Relaxed structures from a DFT study of Ge on Al's site at the antiphase boundary on (111) in Al3Sc (Pm-3m); with a shift of 1/2[1-10]

They can include metastable forms, forms that only their symmetry keeps from distorting, and reference structures, such as a clean host or a free molecule. Many lattices were held, and may come from another functional. Learned potentials proposed many of the starting structures, and made any amorphous part.

A periodic cell with the fault and a point defect at one site (89 Al, 1 Ge and 30 Sc atoms), relaxed in r2SCAN:
120
Lattice="8.668 -5.0045 0 0 10.0089 0 -1.3233 -0.764 23.8089" pbc="T T T"
Sc 5.716 -3.37 1.2
Al 1.383 -0.869 1.202
Al 4.272 -0.869 1.202
Al 7.162 -0.869 1.202
Al -0.062 1.635 1.203
Sc 2.827 1.634 1.201
Al 5.717 1.635 1.202
Al 1.383 4.136 1.204
Al 4.272 4.136 1.203
Al 7.161 4.137 1.203
Sc -0.062 6.639 1.2
Al 2.827 6.639 1.201
Al 7.155 -4.204 3.571
Sc 2.822 -1.705 3.552
Al 5.713 -1.709 3.569
Al 1.383 0.801 3.567
Al 4.265 0.801 3.569
Al 7.163 0.802 3.565
Sc -0.066 3.3 3.556
Al 2.824 3.296 3.572
Sc 5.713 3.302 3.553
Al 1.377 5.804 3.571
Al 4.27 5.803 3.565
Al -0.065 8.303 3.569
Al 4.268 -2.539 5.924
Al 7.171 -2.531 5.932
Sc -0.065 -0.033 5.943
Al 2.824 -0.031 5.923
Sc 5.716 -0.034 5.932
Al 1.382 2.467 5.936
Al 4.277 2.473 5.93
Al 7.161 2.472 5.924
Al -0.062 4.968 5.927
Sc 2.824 4.967 5.943
Al 5.714 4.968 5.929
Al 1.392 7.479 5.933
Al 4.278 -0.884 8.239
Sc 5.715 -3.367 8.309
Al 1.376 -0.861 8.301
Al 7.153 -0.863 8.302
Al -0.063 1.629 8.3
Sc 2.845 1.625 8.339
Al 5.732 1.637 8.263
Al 1.395 4.145 8.296
Al 4.264 4.137 8.304
Al 7.174 4.148 8.306
Sc -0.063 6.642 8.306
Al 2.823 6.629 8.308
Sc 2.876 -1.637 10.565
Sc -0.045 3.318 10.57
Sc 5.711 3.271 10.573
Al 1.348 0.819 10.733
Al 7.196 0.797 10.73
Al 4.285 5.819 10.73
Al 7.176 -4.204 10.775
Al 5.76 -1.7 10.777
Ge 4.298 0.811 10.814
Al 2.813 3.363 10.767
Al 1.413 5.838 10.775
Al -0.037 8.321 10.773
Al 4.377 -2.483 13.079
Al 0.046 0.023 13.134
Al 2.915 0.022 13.106
Al 1.484 2.518 13.08
Al 7.265 2.516 13.078
Al 0.057 5.02 13.079
Al 2.949 5.025 13.137
Al 5.816 5.011 13.073
Al 5.868 0.022 13.175
Sc 7.269 -2.486 13.273
Sc 4.377 2.504 13.273
Sc 1.495 7.533 13.269
Sc 4.393 -0.799 15.546
Sc 1.508 4.202 15.55
Al 4.397 4.207 15.547
Sc 7.281 4.202 15.545
Al 2.959 6.703 15.549
Al 5.826 -3.312 15.553
Al 1.504 -0.797 15.553
Al 7.29 -0.797 15.551
Al 0.067 1.7 15.553
Al 2.935 1.694 15.557
Al 5.847 1.701 15.559
Al 0.05 6.697 15.55
Al 7.285 -4.134 17.923
Al 2.942 -1.639 17.919
Al 5.843 -1.635 17.92
Sc 1.507 0.87 17.91
Al 4.396 0.87 17.924
Sc 7.289 0.87 17.91
Al 0.055 3.365 17.921
Al 2.954 3.369 17.924
Al 5.833 3.366 17.921
Al 1.508 5.875 17.923
Sc 4.398 5.873 17.908
Al 0.064 8.375 17.923
Al 4.398 -2.463 20.279
Sc 7.288 -2.465 20.295
Al 0.06 0.034 20.283
Al 2.956 0.035 20.28
Al 5.84 0.035 20.283
Al 1.509 2.543 20.28
Sc 4.398 2.539 20.296
Al 7.287 2.542 20.28
Al 0.067 5.04 20.28
Al 2.95 5.039 20.283
Al 5.845 5.04 20.28
Sc 1.509 7.543 20.295
Al 5.839 -3.3 22.646
Al 1.505 -0.8 22.647
Sc 4.395 -0.799 22.649
Al 7.284 -0.799 22.647
Al 0.061 1.704 22.647
Al 2.95 1.704 22.647
Al 5.84 1.704 22.646
Sc 1.505 4.206 22.65
Al 4.395 4.206 22.647
Al 0.061 6.708 22.646
Al 2.95 6.708 22.646
Sc 7.284 4.206 22.65

A periodic cell with the fault and a point defect at one site (89 Al, 1 Ge and 30 Sc atoms), relaxed in r2SCAN:
120
Lattice="8.668 -5.0045 0 0 10.0089 0 -1.3233 -0.764 23.8089" pbc="T T T"
Sc 5.719 -3.37 1.199
Al 1.386 -0.868 1.202
Al 4.276 -0.868 1.203
Al 7.164 -0.868 1.203
Al -0.059 1.635 1.202
Sc 2.832 1.635 1.199
Al 5.721 1.634 1.204
Al 1.386 4.137 1.203
Al 4.276 4.137 1.204
Al 7.163 4.136 1.202
Sc -0.059 6.638 1.199
Al 2.83 6.638 1.203
Al 7.157 -4.203 3.562
Sc 2.828 -1.703 3.552
Al 5.717 -1.704 3.567
Al 1.389 0.802 3.559
Al 4.274 0.8 3.566
Al 7.168 0.802 3.567
Sc -0.061 3.301 3.552
Al 2.83 3.301 3.566
Sc 5.718 3.301 3.556
Al 1.383 5.803 3.567
Al 4.278 5.807 3.567
Al -0.062 8.3 3.562
Al 4.271 -2.531 5.929
Al 7.166 -2.531 5.916
Sc -0.065 -0.038 5.914
Al 2.833 -0.034 5.919
Sc 5.724 -0.035 5.941
Al 1.387 2.47 5.919
Al 4.283 2.473 5.93
Al 7.163 2.467 5.927
Al -0.056 4.964 5.929
Sc 2.831 4.974 5.941
Al 5.718 4.97 5.927
Al 1.391 7.472 5.916
Al 1.387 -0.876 8.236
Al -0.065 1.639 8.236
Sc 5.725 -3.367 8.303
Al 4.301 -0.854 8.301
Al 7.169 -0.868 8.31
Sc 2.843 1.642 8.293
Al 5.73 1.626 8.301
Al 4.273 4.149 8.301
Al 7.187 4.149 8.297
Al 1.411 4.152 8.301
Sc -0.054 6.641 8.303
Al 2.832 6.642 8.31
Ge 1.339 0.773 10.503
Sc 2.805 -1.622 10.574
Sc -0.002 3.24 10.574
Sc 5.742 3.315 10.573
Al 7.184 0.781 10.732
Al 4.269 5.831 10.732
Al 7.161 -4.2 10.786
Al 5.744 -1.689 10.777
Al 4.329 0.818 10.79
Al 2.873 3.339 10.79
Al 1.41 5.819 10.777
Al -0.056 8.302 10.786
Al 4.361 -2.47 13.083
Al 0.063 0.036 13.119
Al 2.915 0.026 13.091
Al 1.48 2.511 13.091
Al 7.256 2.522 13.092
Al 0.042 5.012 13.083
Al 5.812 5.023 13.092
Al 5.824 0.031 13.157
Al 2.939 5.028 13.157
Sc 7.253 -2.474 13.289
Sc 4.369 2.522 13.283
Sc 1.484 7.518 13.289
Al 5.822 -3.315 15.564
Al 1.5 -0.797 15.561
Sc 4.392 -0.808 15.563
Al 7.281 -0.795 15.562
Al 0.06 1.698 15.561
Al 2.931 1.692 15.562
Al 5.839 1.697 15.56
Sc 1.496 4.208 15.563
Al 4.389 4.208 15.56
Sc 7.274 4.2 15.557
Al 0.04 6.7 15.564
Al 2.952 6.703 15.562
Al 7.282 -4.135 17.929
Al 2.937 -1.639 17.928
Al 5.838 -1.636 17.933
Sc 1.504 0.869 17.919
Al 4.393 0.87 17.93
Sc 7.282 0.868 17.917
Al 0.049 3.363 17.928
Al 2.95 3.369 17.93
Al 5.828 3.365 17.927
Al 1.502 5.874 17.933
Sc 4.393 5.873 17.917
Al 0.06 8.374 17.929
Al 4.396 -2.462 20.284
Sc 7.286 -2.466 20.301
Al 0.059 0.034 20.288
Al 2.954 0.035 20.285
Al 5.838 0.033 20.288
Al 1.507 2.541 20.285
Sc 4.397 2.539 20.3
Al 7.285 2.542 20.284
Al 0.066 5.038 20.284
Al 2.948 5.039 20.288
Al 5.844 5.038 20.284
Sc 1.507 7.543 20.301
Al 5.84 -3.3 22.65
Al 1.507 -0.798 22.649
Al 7.286 -0.799 22.65
Al 0.062 1.704 22.649
Al 2.952 1.704 22.649
Al 5.841 1.704 22.649
Al 4.396 4.206 22.649
Al 0.062 6.708 22.65
Al 2.951 6.709 22.65
Sc 4.396 -0.798 22.653
Sc 1.507 4.206 22.653
Sc 7.285 4.206 22.651

A periodic cell with the fault and a point defect at one site (89 Al, 1 Ge and 30 Sc atoms), relaxed in r2SCAN:
120
Lattice="8.668 -5.0045 0 0 10.0089 0 -1.3233 -0.764 23.8089" pbc="T T T"
Sc 5.721 -3.372 1.201
Al 1.388 -0.872 1.204
Al 4.276 -0.872 1.203
Al 7.167 -0.87 1.205
Al -0.057 1.633 1.203
Sc 2.832 1.632 1.2
Al 5.721 1.632 1.202
Al 1.388 4.134 1.205
Al 4.277 4.134 1.204
Al 7.167 4.134 1.202
Sc -0.056 6.636 1.201
Al 2.832 6.636 1.206
Al 7.166 -4.206 3.567
Sc 2.831 -1.709 3.557
Al 5.72 -1.714 3.573
Al 1.394 0.8 3.569
Al 4.274 0.793 3.567
Al 7.172 0.797 3.568
Sc -0.057 3.299 3.557
Al 2.831 3.298 3.574
Sc 5.722 3.297 3.552
Al 1.389 5.799 3.579
Al 4.277 5.8 3.571
Al -0.055 8.296 3.571
Al 4.276 -2.543 5.933
Al 7.178 -2.535 5.938
Sc -0.053 -0.036 5.938
Al 2.835 -0.042 5.932
Sc 5.721 -0.041 5.94
Al 4.296 2.45 5.902
Al 1.39 2.468 5.93
Al 7.169 2.465 5.927
Al -0.053 4.964 5.927
Al 5.745 4.968 5.9
Al 1.401 7.473 5.931
Sc 2.854 4.954 5.981
Sc 5.697 -3.419 8.31
Al 1.395 -0.853 8.298
Al 4.292 -0.864 8.3
Al 7.156 -0.884 8.299
Al -0.057 1.628 8.3
Al 5.751 1.589 8.289
Sc 2.862 1.677 8.303
Al 1.37 4.15 8.306
Ge 4.275 4.128 8.285
Al 7.231 4.138 8.288
Sc -0.052 6.638 8.303
Al 2.81 6.659 8.309
Sc 5.714 3.334 10.516
Sc 2.848 -1.685 10.575
Sc -0.045 3.314 10.577
Al 1.393 0.809 10.713
Al 7.173 0.818 10.726
Al 7.184 -4.193 10.77
Al 5.743 -1.677 10.767
Al 4.297 0.817 10.769
Al 2.823 3.315 10.817
Al 1.408 5.818 10.776
Al 4.283 5.839 10.795
Al -0.042 8.326 10.77
Al 4.364 -2.472 13.084
Al 0.044 0.03 13.125
Al 2.92 0.028 13.074
Al 5.823 0.033 13.13
Al 1.467 2.519 13.089
Al 7.249 2.533 13.063
Al 0.027 5.025 13.078
Al 5.815 5.019 13.081
Al 2.926 5.033 13.157
Sc 7.251 -2.481 13.276
Sc 4.368 2.532 13.271
Sc 1.479 7.53 13.275
Sc 4.385 -0.802 15.543
Al 5.836 1.701 15.548
Sc 7.275 4.204 15.542
Al 5.817 -3.312 15.556
Al 1.499 -0.792 15.55
Al 7.275 -0.792 15.551
Al 0.057 1.701 15.553
Al 2.928 1.697 15.552
Sc 1.491 4.206 15.553
Al 4.387 4.21 15.552
Al 0.037 6.701 15.553
Al 2.947 6.704 15.554
Al 7.279 -4.133 17.923
Al 2.937 -1.636 17.919
Al 5.836 -1.633 17.923
Sc 1.502 0.871 17.909
Al 4.39 0.872 17.922
Sc 7.28 0.871 17.909
Al 0.045 3.367 17.921
Al 2.947 3.371 17.924
Al 5.826 3.367 17.919
Al 1.5 5.877 17.923
Sc 4.39 5.875 17.911
Al 0.057 8.377 17.922
Al 4.395 -2.461 20.28
Sc 7.285 -2.465 20.297
Al 0.057 0.035 20.282
Al 2.954 0.035 20.279
Al 5.836 0.036 20.283
Al 1.506 2.542 20.281
Sc 4.396 2.54 20.296
Al 7.284 2.543 20.279
Al 0.064 5.04 20.281
Al 2.947 5.04 20.285
Al 5.843 5.04 20.28
Sc 1.506 7.545 20.295
Al 5.84 -3.301 22.647
Al 1.507 -0.8 22.647
Al 7.285 -0.799 22.648
Al 0.062 1.704 22.647
Al 2.951 1.703 22.647
Al 5.841 1.703 22.647
Al 4.396 4.205 22.647
Al 0.062 6.708 22.647
Al 2.95 6.708 22.648
Sc 4.396 -0.799 22.651
Sc 1.506 4.206 22.653
Sc 7.286 4.206 22.65

A periodic cell with the fault and a point defect at one site (89 Al, 1 Ge and 30 Sc atoms), relaxed in r2SCAN:
120
Lattice="8.668 -5.0045 0 0 10.0089 0 -1.3233 -0.764 23.8089" pbc="T T T"
Al 1.392 -0.855 1.205
Al 4.273 -0.869 1.205
Al 7.154 -0.883 1.204
Al -0.061 1.633 1.204
Al 5.741 1.599 1.196
Sc 2.854 1.677 1.201
Al 1.343 4.138 1.213
Ge 4.274 4.135 1.204
Al 7.204 4.132 1.196
Sc -0.06 6.637 1.201
Sc 5.693 6.594 1.201
Al 2.806 6.671 1.212
Sc 5.69 3.314 3.513
Al 7.154 -4.207 3.569
Sc 2.824 -1.699 3.558
Al 5.712 -1.705 3.565
Al 1.38 0.8 3.562
Al 4.267 0.803 3.57
Al 7.159 0.803 3.568
Sc -0.069 3.298 3.558
Al 2.801 3.291 3.605
Al 1.377 5.804 3.571
Al 4.265 5.828 3.601
Al -0.068 8.303 3.571
Al 4.269 -2.532 5.934
Al 7.165 -2.534 5.931
Sc -0.065 -0.036 5.94
Al 2.827 -0.03 5.928
Sc 5.715 -0.033 5.94
Al 1.376 2.468 5.934
Al 4.284 2.476 5.931
Al 7.153 2.473 5.92
Al -0.066 4.971 5.929
Sc 2.822 4.972 5.946
Al 5.715 4.964 5.927
Al 1.387 7.479 5.933
Sc 5.719 -3.368 8.307
Al 1.375 -0.865 8.302
Al 4.29 -0.856 8.301
Al 7.156 -0.863 8.301
Al -0.063 1.626 8.304
Sc 2.829 1.635 8.309
Al 5.716 1.629 8.3
Al 1.398 4.145 8.301
Al 4.267 4.139 8.302
Al 7.176 4.146 8.297
Sc -0.06 6.641 8.305
Al 2.827 6.633 8.303
Sc 2.849 -1.69 10.575
Sc -0.04 3.314 10.575
Sc 5.739 3.314 10.574
Al 1.396 0.808 10.728
Al 7.175 0.808 10.724
Al 4.285 5.812 10.726
Al 7.185 -4.19 10.774
Al 5.741 -1.689 10.775
Al 4.296 0.814 10.774
Al 2.852 3.316 10.775
Al 1.407 5.819 10.775
Al -0.037 8.319 10.774
Al 4.37 -2.481 13.077
Al 0.047 0.027 13.127
Al 2.926 0.02 13.078
Al 5.827 0.028 13.127
Al 1.48 2.524 13.078
Al 7.259 2.523 13.077
Al 0.037 5.025 13.079
Al 2.937 5.032 13.128
Al 5.815 5.024 13.077
Sc 7.262 -2.48 13.276
Sc 4.373 2.524 13.276
Sc 1.483 7.53 13.276
Al 1.506 -0.794 15.549
Sc 4.393 -0.801 15.544
Al 7.285 -0.793 15.55
Al 0.067 1.7 15.55
Al 5.846 1.699 15.55
Sc 1.503 4.203 15.547
Al 4.396 4.211 15.55
Sc 7.282 4.203 15.544
Al 2.956 6.704 15.55
Al 5.823 -3.311 15.551
Al 2.934 1.693 15.552
Al 0.045 6.697 15.553
Al 7.286 -4.133 17.921
Al 2.942 -1.641 17.917
Al 5.844 -1.635 17.923
Sc 1.508 0.869 17.91
Al 4.397 0.869 17.921
Sc 7.288 0.868 17.911
Al 0.054 3.365 17.921
Al 2.953 3.37 17.923
Al 5.833 3.366 17.917
Al 1.508 5.873 17.925
Sc 4.398 5.874 17.909
Al 0.064 8.372 17.923
Al 4.399 -2.468 20.282
Sc 7.29 -2.466 20.298
Al 0.066 0.036 20.285
Al 2.959 0.029 20.276
Al 5.844 0.032 20.283
Al 1.51 2.546 20.282
Sc 4.403 2.536 20.293
Al 7.292 2.539 20.28
Al 0.075 5.034 20.289
Al 2.948 5.036 20.286
Al 5.851 5.039 20.276
Sc 1.51 7.541 20.299
Sc 4.397 -0.804 22.649
Al 7.289 -0.801 22.648
Al 2.96 1.68 22.615
Al 5.841 1.703 22.648
Al 4.42 4.209 22.615
Sc 7.29 4.207 22.649
Al 0.065 6.704 22.647
Al 2.951 6.703 22.65
Al 5.844 -3.302 22.653
Al 1.509 -0.802 22.654
Al 0.065 1.705 22.65
Sc 1.53 4.191 22.694

A periodic cell with the fault and a point defect at one site (89 Al, 1 Ge and 30 Sc atoms), relaxed in r2SCAN:
120
Lattice="8.668 -5.0045 0 0 10.0089 0 -1.3233 -0.764 23.8089" pbc="T T T"
Al 1.425 -0.867 1.212
Al 4.282 -0.884 1.205
Al 7.163 -0.87 1.205
Sc 2.829 1.633 1.201
Al 5.694 1.599 1.197
Al -0.038 1.667 1.212
Sc 8.582 1.677 1.201
Al 4.232 4.132 1.197
Ge 7.163 4.136 1.205
Al 1.376 4.15 1.205
Al 2.828 6.638 1.205
Sc 5.743 6.594 1.201
Sc 5.739 3.314 3.513
Al 7.166 -4.181 3.605
Sc 2.831 -1.706 3.558
Al 5.718 -1.705 3.565
Al 1.386 0.8 3.567
Al 4.271 0.803 3.572
Al 7.164 0.803 3.566
Sc -0.062 3.305 3.558
Al 2.831 3.298 3.572
Al 1.382 5.805 3.565
Al 4.277 5.803 3.566
Al -0.038 8.296 3.605
Al 4.278 -2.538 5.928
Al 7.176 -2.527 5.938
Sc -0.057 -0.033 5.946
Al 2.834 -0.033 5.929
Sc 5.719 -0.033 5.94
Al 1.388 2.471 5.929
Al 4.292 2.478 5.923
Al 7.16 2.472 5.927
Al -0.059 4.974 5.928
Sc 2.831 4.969 5.94
Al 5.721 4.964 5.927
Al 1.4 7.478 5.938
Sc 5.724 -3.368 8.307
Al 1.382 -0.865 8.303
Al 4.294 -0.857 8.299
Al 7.159 -0.862 8.303
Al -0.058 1.629 8.303
Sc 2.835 1.637 8.305
Al 5.722 1.63 8.299
Al 1.405 4.147 8.299
Al 4.273 4.14 8.299
Al 7.182 4.146 8.299
Sc -0.055 6.641 8.307
Al 2.833 6.631 8.303
Sc 2.853 -1.69 10.574
Sc -0.037 3.316 10.574
Sc 5.742 3.315 10.574
Al 1.4 0.808 10.726
Al 7.177 0.808 10.723
Al 4.288 5.812 10.723
Al 7.189 -4.19 10.775
Al 5.745 -1.689 10.775
Al 4.3 0.815 10.773
Al 2.856 3.316 10.773
Al 1.41 5.82 10.775
Al -0.034 8.321 10.775
Al 4.37 -2.481 13.078
Al 0.048 0.028 13.129
Al 2.926 0.02 13.077
Al 5.826 0.027 13.126
Al 1.48 2.524 13.077
Al 7.259 2.523 13.078
Al 0.036 5.025 13.078
Al 2.936 5.032 13.126
Al 5.815 5.024 13.078
Sc 7.262 -2.48 13.277
Sc 4.372 2.524 13.276
Sc 1.483 7.529 13.277
Sc 4.39 -0.802 15.545
Al 7.282 -0.794 15.549
Al 5.843 1.699 15.55
Sc 1.5 4.202 15.545
Al 4.393 4.211 15.55
Sc 7.279 4.203 15.547
Al 2.953 6.704 15.549
Al 5.821 -3.312 15.552
Al 1.503 -0.794 15.551
Al 0.064 1.699 15.551
Al 2.931 1.692 15.552
Al 0.042 6.697 15.552
Al 7.281 -4.137 17.925
Al 2.937 -1.64 17.92
Al 5.839 -1.637 17.921
Sc 1.503 0.868 17.911
Al 4.392 0.868 17.921
Sc 7.283 0.868 17.909
Al 0.049 3.363 17.92
Al 2.948 3.369 17.921
Al 5.828 3.365 17.919
Al 1.501 5.875 17.921
Sc 4.393 5.873 17.909
Al 0.058 8.374 17.925
Al 4.395 -2.468 20.282
Sc 7.285 -2.468 20.299
Al 0.051 0.029 20.293
Al 2.95 0.031 20.28
Al 5.835 0.029 20.28
Al 1.502 2.539 20.28
Sc 4.393 2.536 20.293
Al 7.284 2.545 20.282
Al 0.06 5.04 20.282
Al 2.943 5.039 20.28
Al 5.846 5.035 20.282
Sc 1.505 7.543 20.299
Al 5.839 -3.305 22.65
Al 1.501 -0.801 22.648
Sc 4.393 -0.804 22.649
Al 0.057 1.7 22.648
Al 2.948 1.702 22.648
Al 5.83 1.681 22.615
Sc 1.5 4.207 22.649
Al 4.371 4.209 22.615
Al 0.057 6.709 22.65
Al 7.281 -0.802 22.654
Sc 7.26 4.191 22.693
Al 2.946 6.707 22.654
